Relaxed surfaces of LiInGe2O6 (C2/c)

Miller indices refer to the conventional cell with roughly a = 10.0 Å, b = 9.2 Å, c = 5.5 Å, beta = 108.3°. A slab's termination, or an adsorbate's site, needn't be the most stable one. Unless it was free, the lattice is the bulk crystal's, which may come from another functional.

A (110) slab (8 Ge, 4 In, 4 Li and 24 O atoms), relaxed in r2SCAN:
40
Lattice="5.5438 0 0 1.6365 6.609 0 0 0 27.0718" pbc="T T F"
O 0.396 0.952 7.012
O 6.133 3.941 7.351
In 6.894 5.797 7.783
Ge 5.987 2.35 8.047
O 5.069 6.451 8.474
O 4.445 2.514 8.974
Li 4.389 4.691 9.041
O 1.671 2.122 9.3
Ge 3.218 1.285 9.42
O 2.605 5.44 9.408
O 5.935 4.461 10.833
Ge 2.067 5.021 10.99
O 3.136 0.837 11.09
O 3.197 3.791 11.564
Li 1.462 1.551 11.86
Ge 4.861 3.961 12.157
O 2.096 6.309 12.2
O 5.379 2.413 12.685
In 4.184 0.675 12.85
O 4.853 5.29 13.314
O 2.327 1.319 13.758
In 2.997 5.934 14.221
O 1.801 4.196 14.387
O 5.084 0.3 14.871
Ge 2.319 2.648 14.914
Li 5.718 5.059 15.212
O 3.984 2.819 15.507
O 4.044 5.772 15.982
Ge 5.113 1.588 16.082
O 1.245 2.148 16.239
O 4.575 1.169 17.664
Ge 3.962 5.324 17.652
O 5.51 4.487 17.771
Li 2.792 1.918 18.031
O 2.736 4.095 18.097
O 2.111 0.158 18.598
Ge 1.193 4.259 19.025
In 0.287 0.812 19.289
O 1.048 2.668 19.721
O 6.784 5.657 20.06
